Relaxed structures: Sb4Te3

Shear strain was applied to Sb4Te3 between [11-20] and [0001]. The strain is the decrease of the right angle between them, in hundredths of a radian. Only the atoms relaxed in the strained cells.

Sb4Te3 (R-3m), relaxed in LDA (our DFT code):
{"group": "R-3m", "cell": {"a": 4.277, "c": 40.133}, "sites": [["Sb", "6c", 0, 0, 0.1476], ["Sb", "6c", 0, 0, 0.2854], ["Te", "3a", 0, 0, 0], ["Te", "6c", 0, 0, 0.4233]]}

Sb4Te3 (R-3m), relaxed in SG4 (VASP):
{"group": "R-3m", "cell": {"a": 4.277, "c": 40.176}, "sites": [["Sb", "6c", 0, 0, 0.1472], ["Sb", "6c", 0, 0, 0.2853], ["Te", "3a", 0, 0, 0], ["Te", "6c", 0, 0, 0.4238]]}

Sb4Te3 (R-3m), relaxed in HSE06 (our DFT code):
{"group": "R-3m", "cell": {"a": 4.295, "c": 42.561}, "sites": [["Sb", "6c", 0, 0, 0.1488], ["Sb", "6c", 0, 0, 0.2872], ["Te", "3a", 0, 0, 0], ["Te", "6c", 0, 0, 0.4189]]}

Sb4Te3 (R-3m), +1.8% shear strain between [11-20] and [0001], relaxed in r2SCAN (our DFT code):
{"group": "P-1", "cell": {"a": 4.316, "b": 4.316, "c": 14.641, "alpha": 89.49, "beta": 82.04, "gamma": 60.0}, "sites": [["Sb", "2i", 0.3012, 0.8478, 0.5527], ["Sb", "2i", 0.4176, 0.2949, 0.8632], ["Te", "1a", 0, 0, 0], ["Te", "2i", 0.1771, 0.4048, 0.2535]]}

Sb4Te3 (R-3m), +1.8% shear strain between [11-20] and [0001], relaxed in PBEsol (VASP):
{"group": "P-1", "cell": {"a": 4.305, "b": 4.305, "c": 13.687, "alpha": 89.49, "beta": 81.47, "gamma": 60.0}, "sites": [["Sb", "2i", 0.2979, 0.8497, 0.5574], ["Sb", "2i", 0.4257, 0.289, 0.8565], ["Te", "1a", 0, 0, 0], ["Te", "2i", 0.162, 0.4146, 0.2692]]}

Sb4Te3 (R-3m), +1.8% shear strain between [11-20] and [0001], relaxed in LDA (our DFT code):
{"group": "P-1", "cell": {"a": 4.277, "b": 4.277, "c": 13.566, "alpha": 89.49, "beta": 81.45, "gamma": 60.0}, "sites": [["Sb", "2i", 0.298, 0.8496, 0.5572], ["Sb", "2i", 0.4264, 0.2884, 0.8561], ["Te", "1a", 0, 0, 0], ["Te", "2i", 0.1612, 0.4153, 0.2698]]}

Sb4Te3 (R-3m), +1.8% shear strain between [11-20] and [0001], relaxed in SG4 (VASP):
{"group": "P-1", "cell": {"a": 4.277, "b": 4.277, "c": 13.58, "alpha": 89.49, "beta": 81.45, "gamma": 60.0}, "sites": [["Sb", "2i", 0.297, 0.8501, 0.5583], ["Sb", "2i", 0.4269, 0.2879, 0.856], ["Te", "1a", 0, 0, 0], ["Te", "2i", 0.1594, 0.4165, 0.2713]]}

Sb4Te3 (R-3m), +1.8% shear strain between [11-20] and [0001], relaxed in HSE06 (our DFT code):
{"group": "P-1", "cell": {"a": 4.295, "b": 4.295, "c": 14.367, "alpha": 89.49, "beta": 81.92, "gamma": 60.0}, "sites": [["Sb", "2i", 0.3005, 0.8482, 0.5537], ["Sb", "2i", 0.4196, 0.2936, 0.8616], ["Te", "1a", 0, 0, 0], ["Te", "2i", 0.1739, 0.4068, 0.2566]]}

Sb4Te3 (R-3m), +3.6% shear strain between [11-20] and [0001], relaxed in r2SCAN (our DFT code):
{"group": "P-1", "cell": {"a": 4.316, "b": 4.316, "c": 14.604, "alpha": 88.98, "beta": 82.54, "gamma": 60.01}, "sites": [["Sb", "2i", 0.3043, 0.8447, 0.5527], ["Sb", "2i", 0.4111, 0.3024, 0.8634], ["Te", "1a", 0, 0, 0], ["Te", "2i", 0.1895, 0.3916, 0.2533]]}

Sb4Te3 (R-3m), +3.6% shear strain between [11-20] and [0001], relaxed in PBEsol (VASP):
{"group": "P-1", "cell": {"a": 4.305, "b": 4.305, "c": 13.65, "alpha": 88.98, "beta": 81.96, "gamma": 60.01}, "sites": [["Sb", "2i", 0.3005, 0.8468, 0.5573], ["Sb", "2i", 0.4229, 0.2927, 0.8567], ["Te", "1a", 0, 0, 0], ["Te", "2i", 0.17, 0.4054, 0.2688]]}

Sb4Te3 (R-3m), +3.6% shear strain between [11-20] and [0001], relaxed in LDA (our DFT code):
{"group": "P-1", "cell": {"a": 4.277, "b": 4.277, "c": 13.53, "alpha": 88.98, "beta": 81.94, "gamma": 60.01}, "sites": [["Sb", "2i", 0.3006, 0.8468, 0.5571], ["Sb", "2i", 0.4235, 0.2921, 0.8564], ["Te", "1a", 0, 0, 0], ["Te", "2i", 0.1689, 0.4065, 0.2694]]}

Sb4Te3 (R-3m), +3.6% shear strain between [11-20] and [0001], relaxed in SG4 (VASP):
{"group": "P-1", "cell": {"a": 4.277, "b": 4.277, "c": 13.543, "alpha": 88.98, "beta": 81.95, "gamma": 60.01}, "sites": [["Sb", "2i", 0.2996, 0.8474, 0.5583], ["Sb", "2i", 0.4242, 0.2913, 0.8563], ["Te", "1a", 0, 0, 0], ["Te", "2i", 0.1666, 0.4082, 0.2709]]}

Sb4Te3 (R-3m), +3.6% shear strain between [11-20] and [0001], relaxed in HSE06 (our DFT code):
{"group": "P-1", "cell": {"a": 4.295, "b": 4.295, "c": 14.33, "alpha": 88.98, "beta": 82.41, "gamma": 60.01}, "sites": [["Sb", "2i", 0.3035, 0.8452, 0.5536], ["Sb", "2i", 0.4137, 0.3006, 0.8618], ["Te", "1a", 0, 0, 0], ["Te", "2i", 0.1858, 0.3938, 0.2563]]}

Sb4Te3 (R-3m), +5.4% shear strain between [11-20] and [0001], relaxed in r2SCAN (our DFT code):
{"group": "P-1", "cell": {"a": 4.316, "b": 4.316, "c": 14.568, "alpha": 88.46, "beta": 83.03, "gamma": 60.02}, "sites": [["Sb", "2i", 0.3073, 0.8416, 0.5527], ["Sb", "2i", 0.4043, 0.3106, 0.8637], ["Te", "1a", 0, 0, 0], ["Te", "2i", 0.202, 0.3775, 0.2529]]}

Sb4Te3 (R-3m), +5.4% shear strain between [11-20] and [0001], relaxed in PBEsol (VASP):
{"group": "P-1", "cell": {"a": 4.305, "b": 4.305, "c": 13.615, "alpha": 88.47, "beta": 82.45, "gamma": 60.02}, "sites": [["Sb", "2i", 0.3033, 0.8438, 0.5572], ["Sb", "2i", 0.4189, 0.2982, 0.8573], ["Te", "1a", 0, 0, 0], ["Te", "2i", 0.1786, 0.3948, 0.2681]]}

Sb4Te3 (R-3m), +5.4% shear strain between [11-20] and [0001], relaxed in LDA (our DFT code):
{"group": "P-1", "cell": {"a": 4.277, "b": 4.277, "c": 13.495, "alpha": 88.47, "beta": 82.43, "gamma": 60.02}, "sites": [["Sb", "2i", 0.3033, 0.8438, 0.557], ["Sb", "2i", 0.4199, 0.2972, 0.8569], ["Te", "1a", 0, 0, 0], ["Te", "2i", 0.177, 0.3963, 0.2687]]}

Sb4Te3 (R-3m), +5.4% shear strain between [11-20] and [0001], relaxed in SG4 (VASP):
{"group": "P-1", "cell": {"a": 4.277, "b": 4.277, "c": 13.508, "alpha": 88.47, "beta": 82.44, "gamma": 60.02}, "sites": [["Sb", "2i", 0.3022, 0.8444, 0.5581], ["Sb", "2i", 0.4206, 0.2966, 0.8568], ["Te", "1a", 0, 0, 0], ["Te", "2i", 0.1744, 0.3982, 0.2702]]}

Sb4Te3 (R-3m), +5.4% shear strain between [11-20] and [0001], relaxed in HSE06 (our DFT code):
{"group": "P-1", "cell": {"a": 4.296, "b": 4.296, "c": 14.295, "alpha": 88.47, "beta": 82.91, "gamma": 60.02}, "sites": [["Sb", "2i", 0.3065, 0.8421, 0.5536], ["Sb", "2i", 0.4079, 0.3082, 0.8623], ["Te", "1a", 0, 0, 0], ["Te", "2i", 0.1976, 0.3803, 0.2558]]}
